Relaxed surfaces of Sr3Ca3Te2Al4O18 (P321)

Miller indices refer to the conventional cell with roughly a = 5.4 Å, c = 13.2 Å. A slab's termination, or an adsorbate's site, needn't be the most stable one. Unless it was free, the lattice is the bulk crystal's, which may come from another functional.

A (10-10) slab (12 Al, 9 Ca, 54 O, 9 Sr and 6 Te atoms), relaxed in r2SCAN with the first 34 atoms held:
90
Lattice="5.3915 0 0 0 13.2522 0 0 0 29.135" pbc="T T F"
O 1.476 6.626 12.011
O 3.965 0 12.097
O 1.269 0 12.369
O 4.172 6.626 12.455
Al 2.696 0.984 13.011
O 0.184 4.411 13.017
Sr 2.696 4.53 13.011
Al 2.696 7.587 13.011
O 5.128 11.042 13.018
Ca 2.696 11.264 13.011
O 4.182 2.211 13.565
O 1.251 8.841 13.633
O 1.473 2.211 14.021
O 3.957 8.841 13.951
Sr 0 0 14.568
O 2.853 0 14.568
Te 0 3.319 14.568
Ca 0 6.626 14.568
O 2.44 6.626 14.568
Te 0 9.934 14.568
O 1.473 11.042 15.114
O 3.957 4.411 15.184
O 1.251 4.411 15.502
O 4.182 11.042 15.57
Ca 2.696 1.988 16.124
O 5.128 2.211 16.117
Al 2.696 5.665 16.124
Sr 2.696 8.722 16.124
O 0.184 8.841 16.118
Al 2.696 12.268 16.124
O 4.172 6.626 16.68
O 1.269 0 16.766
O 3.965 0 17.038
O 1.476 6.626 17.124
O 0.199 6.856 7.209
O 4.94 0.135 7.406
Sr 0.032 4.76 7.966
Ca 5.319 11.437 8.175
O 2.828 4.644 8.423
O 2.319 11.184 8.426
Al 5.372 7.821 8.549
Al 0.023 1.198 8.614
O 1.486 2.235 8.755
O 4.122 9.094 8.78
O 1.431 8.655 9.247
O 4.173 2.296 9.321
Te 2.647 3.399 9.805
Te 2.724 9.98 9.794
Sr 2.754 0.025 9.871
O 5.069 6.688 9.908
O 0.239 0.08 9.974
Ca 2.714 6.601 10.032
O 1.116 4.392 10.447
O 4.174 11.128 10.412
O 3.851 4.461 10.879
O 1.48 10.959 10.958
O 2.977 8.811 11.32
O 2.408 2.232 11.351
Al 5.362 5.648 11.421
Ca 0 2.087 11.508
Sr 0.045 8.79 11.469
Al 0.021 12.264 11.454
Ca 0 11.165 17.627
Al 0.021 0.988 17.681
Sr 0.045 4.463 17.666
Al 5.362 7.604 17.714
O 2.977 4.441 17.815
O 2.408 11.02 17.784
O 1.48 2.293 18.177
O 3.851 8.791 18.256
O 4.174 2.124 18.723
O 1.116 8.861 18.688
Ca 2.714 6.651 19.103
O 5.069 6.564 19.227
O 0.239 13.173 19.161
Te 2.724 3.272 19.341
Te 2.647 9.853 19.33
Sr 2.754 13.227 19.264
O 4.173 10.956 19.814
O 1.431 4.597 19.888
O 4.122 4.158 20.355
O 1.486 11.017 20.38
Al 0.023 12.054 20.521
Al 5.372 5.431 20.586
O 2.319 2.068 20.709
O 2.828 8.608 20.712
Ca 5.319 1.815 20.96
Sr 0.032 8.492 21.169
O 4.94 13.117 21.729
O 0.199 6.396 21.926

A (01-11) slab (12 Al, 9 Ca, 54 O, 9 Sr and 6 Te atoms), relaxed in r2SCAN with the first 33 atoms held:
90
Lattice="5.3915 0 0 -2.6957 14.0507 0 0 0 28.5344" pbc="T T F"
O 1.261 5.917 12.027
Ca 2.696 13.21 12.104
O -0.263 13.003 12.185
O 3.947 6.022 12.327
Al 0 7.412 12.496
O 1.476 8.503 12.702
O 0.157 1.552 12.911
Sr 2.696 1.552 12.911
O -1.22 8.651 13.12
Al 2.696 9.742 13.326
O 1.251 11.132 13.495
O 2.433 4.151 13.637
Ca 0 3.944 13.718
O -1.435 11.237 13.795
Te 0 12.472 14.014
O 1.473 13.699 14.161
Sr 2.696 6.859 14.341
O 0.184 6.748 14.386
O -1.21 13.85 14.591
Al 0 1.14 14.706
O 3.965 2.282 14.984
Ca 0 9.353 15.113
O 2.44 9.353 15.113
O 1.269 2.373 15.241
Al 2.696 3.514 15.52
O 4.182 4.855 15.635
O 0.184 11.958 15.839
Sr 2.696 11.847 15.884
O 1.473 5.006 16.065
Te 0 6.233 16.212
O 3.957 7.468 16.431
Ca 2.696 0.711 16.508
O 5.128 0.504 16.588
O 2.51 11.722 7.766
O 2.285 4.438 7.884
Ca 0.082 11.674 8.049
O -1.132 6.905 8.26
Al 2.756 6.052 8.361
O 0.084 14.016 8.493
Sr 5.355 0.109 8.604
O 1.454 7.117 8.792
O -1.326 9.66 8.847
Al -0.032 8.125 9.013
O 1.169 9.756 9.132
Ca 2.744 2.453 9.153
O -0.298 2.525 9.286
Te 2.71 10.872 9.45
Sr 0.152 4.958 9.547
O -1.258 12.132 9.886
O 3.048 5.312 10.052
O 1.448 12.22 10.165
Al -0.027 13.643 10.307
O 1.261 0.718 10.626
Ca 2.705 7.801 10.825
O -0.291 7.887 10.75
O 3.975 0.745 10.871
Al -0.035 1.987 11.05
O 1.555 3.335 11.146
O 2.844 10.211 11.268
Sr 0.011 10.324 11.42
O 4.186 3.454 11.719
Te 2.722 4.689 11.819
O 1.259 7.55 16.8
Al 2.697 8.917 16.854
O -1.286 10.066 17.161
Sr 0.001 3.07 17.301
O 2.84 3.081 17.268
O 1.445 10.092 17.531
Al 0 11.305 17.706
O -1.303 12.877 17.831
O -0.276 5.69 18.024
O 1.384 12.622 18.133
Ca 2.699 5.599 18.173
Te 2.665 14.029 18.465
O 1.331 1.314 18.754
O 3.875 1.13 18.925
O 3.018 8.01 18.924
Sr 0.086 8.525 18.904
Al 2.68 2.74 18.992
O 1.401 3.97 19.384
Ca 2.717 10.852 19.372
O -0.324 10.98 19.486
O 4.104 3.711 19.569
Al -0.025 5.011 19.744
O 1.111 6.511 20.234
Sr -0.04 13.256 20.161
O 2.804 13.265 20.203
O 3.866 5.915 20.411
Te 2.639 7.512 20.741
O 1.74 9.206 20.856

A (01-13) slab (16 Al, 12 Ca, 72 O, 12 Sr and 8 Te atoms), relaxed in r2SCAN with the first 43 atoms held:
120
Lattice="5.3915 0 0 -2.6957 19.2829 0 0 0 28.1597" pbc="T T F"
O 2.879 12.08 11.829
O 1.486 2.601 11.976
Te 2.696 1.111 12.092
O 1.251 18.965 12.243
O -0.263 9.428 12.349
Ca 2.696 9.281 12.516
O -1.435 19.196 12.462
O 1.476 16.264 12.738
Al 2.696 17.651 12.727
Sr 0 6.784 12.89
O 2.853 6.784 12.89
O -1.22 16.586 13.043
Al 0 15.199 13.054
Ca 2.696 4.286 13.265
O 1.261 13.654 13.319
O -0.263 4.139 13.432
O -1.444 13.885 13.537
Te 2.696 12.456 13.689
O 1.486 10.966 13.805
Sr 0 1.409 14.042
O 2.879 1.487 13.951
O -1.223 11.297 14.118
Al 0 9.721 14.315
O 1.269 8.38 14.401
Ca 0 18.121 14.495
O 2.44 18.121 14.495
O 3.965 8.578 14.588
Al 2.696 7.238 14.675
O 1.473 5.662 14.872
Sr 2.696 15.55 14.948
O 0.184 15.472 15.038
O 4.182 5.993 15.185
Te 0 4.503 15.301
O 1.251 3.074 15.452
O 2.433 12.82 15.558
O 3.957 3.305 15.671
Ca 0 12.672 15.724
O 1.476 0.373 15.947
Al 2.696 1.76 15.936
O 0.157 10.175 16.099
Sr 2.696 10.175 16.099
O 4.172 0.695 16.252
Al 2.696 18.591 16.262
O -0.415 4.242 7.666
O 1.575 1.743 7.867
O 2.431 11.043 8.032
Al 0.087 2.623 8.072
Ca 0.197 11.308 8.348
Al 2.707 0.497 8.44
O 4.166 1.508 8.366
O -1.559 18.429 8.398
Sr 2.71 8.591 8.609
O 0.144 8.703 8.592
O 1.152 18.169 8.642
Te 2.672 17.035 8.917
O -1.346 15.731 9.034
O 2.426 6.117 9.191
Sr 2.855 3.64 9.289
Ca 0.108 5.855 9.261
O 1.397 15.646 9.319
O -1.193 12.941 9.397
Al 2.757 11.831 9.603
Al 0.012 14.269 9.598
O 1.381 13.065 9.708
O 0.324 3.24 9.765
O -1.395 10.311 10.088
Ca -0.005 0.716 10.235
O 2.405 0.624 10.254
O 1.268 10.468 10.355
Te 0.008 9.047 10.473
O 4.177 7.594 10.608
O 2.821 17.499 10.734
Sr -0.008 17.269 10.818
O 1.471 7.921 10.948
Al 2.693 6.296 11.024
O 4.006 4.942 11.147
Ca 2.679 14.597 11.209
O -0.254 14.712 11.294
O 1.279 5.169 11.426
Al 0.041 3.824 11.48
O 4.173 2.228 11.659
Sr 0.009 12.075 11.777
Ca 0.009 7.746 16.494
O -1.443 17.083 16.583
O 2.443 7.393 16.754
O 1.289 17.263 16.829
Te -0.021 15.831 16.921
O -1.249 14.357 16.955
O 0.183 4.946 17.145
Sr 2.724 4.859 17.239
O 1.443 14.652 17.286
Al 2.691 13.157 17.513
O -1.407 11.814 17.577
Ca 0.039 2.219 17.746
O 2.471 2.212 17.684
O 1.305 11.96 17.764
Al 0.014 10.647 17.921
O 4.088 9.049 18.078
Sr 0.047 18.921 18.197
O 1.407 9.297 18.296
O -2.44 19.137 18.359
Te 2.661 7.844 18.636
Ca 2.656 16.026 18.846
O -0.281 16.092 18.782
O 4.001 6.49 18.899
Al -0.005 5.102 18.964
O 4.139 3.809 19.142
O 1.151 6.714 19.056
Sr -0.034 13.41 19.295
O 2.811 13.617 19.313
Al 2.677 2.746 19.386
O 1.436 4.092 19.381
Ca 2.797 11.026 19.457
O -0.213 10.919 19.79
O 3.777 1.197 19.915
O 1.155 1.779 20.005
Te 5.335 0.18 20.235
O 1.815 17.731 20.248
Sr -0.033 8.59 20.321
O 2.787 8.581 20.389

A (10-12) slab (12 Al, 9 Ca, 54 O, 9 Sr and 6 Te atoms), relaxed in r2SCAN with the first 30 atoms held:
90
Lattice="5.3915 0 0 0 16.2119 0 0 0 26.3963" pbc="T T F"
Ca 0 5.416 11.517
O 2.44 5.416 11.517
O 0.157 13.522 11.517
Sr 2.696 13.522 11.517
O 1.251 7.766 12.029
O 1.486 15.907 11.971
Al 2.696 3.734 12.235
Al 0 11.821 12.222
O 3.957 7.582 12.289
O 4.169 15.644 12.343
O 2.879 1.809 12.79
O 5.128 9.918 12.794
Sr 0 1.91 12.854
Ca 2.696 10.104 12.916
O 4.172 4.199 13.244
O 3.965 12.256 13.314
Te 2.696 0.023 13.428
Te 0 8.12 13.422
O 1.269 12.099 13.537
O 1.476 3.944 13.606
Ca 0 14.251 13.934
Sr 2.696 6.233 13.996
O 0.184 6.334 14.061
O 2.433 14.437 14.056
O 1.473 8.711 14.507
O 1.261 0.561 14.561
Al 0 4.409 14.615
Al 2.696 12.534 14.628
O 3.947 0.378 14.821
O 4.182 8.448 14.88
O 3.096 15.142 7.13
O 4.615 6.908 7.24
Sr 5.136 0.038 7.574
Ca 2.976 8.194 7.804
O 4.022 10.3 8.295
O 4.061 2.214 8.363
O 1.414 2.031 8.515
O 1.275 10.35 8.488
Al 5.379 6.282 8.618
Al 2.64 14.449 8.599
Sr 2.744 4.408 8.917
O 0.193 4.507 8.898
O 2.595 12.662 8.969
Ca 0.109 12.46 9.141
O 1.556 6.883 9.228
O 1.046 14.858 9.287
Te 2.736 10.79 9.543
Te 0.021 2.653 9.576
O 3.817 14.987 9.793
O 4.219 6.661 9.89
Ca 2.73 0.989 10.201
Sr 0.041 9.027 10.197
O 2.85 8.989 10.288
O 5.174 0.921 10.401
O 4.172 11.365 10.727
O 4.043 3.332 10.774
Al 2.711 7.11 10.826
Al 5.343 15.253 10.79
O 1.325 3.086 10.954
O 1.495 11.203 11.012
Ca 2.744 2.875 15.111
Sr 0.006 10.895 15.201
O 5.125 2.704 15.35
O 2.893 10.786 15.366
O 4.106 13.152 15.831
O 3.982 5.026 15.917
O 1.342 12.901 16.047
Al 5.362 0.981 16.053
O 1.388 4.742 16.061
Al 2.798 9.072 16.14
O 2.376 7.236 16.386
O 0.165 15.306 16.405
Ca 5.357 7.096 16.71
Sr 2.675 15.323 16.707
O 1.398 1.465 17.128
Te 2.647 5.581 17.323
Te 5.374 13.62 17.299
O 4.209 9.06 17.365
O 1.599 9.727 17.41
O 4.177 1.23 17.48
Ca 2.701 12.015 17.725
Al 2.768 2.005 17.893
Sr 5.381 3.813 17.899
O 5.046 11.667 17.929
Al 0.045 10.019 17.952
O 2.813 3.667 18.174
O 4.102 6.029 18.33
O 3.914 14.008 18.332
O 1.222 5.896 18.428
O 1.374 13.795 18.475
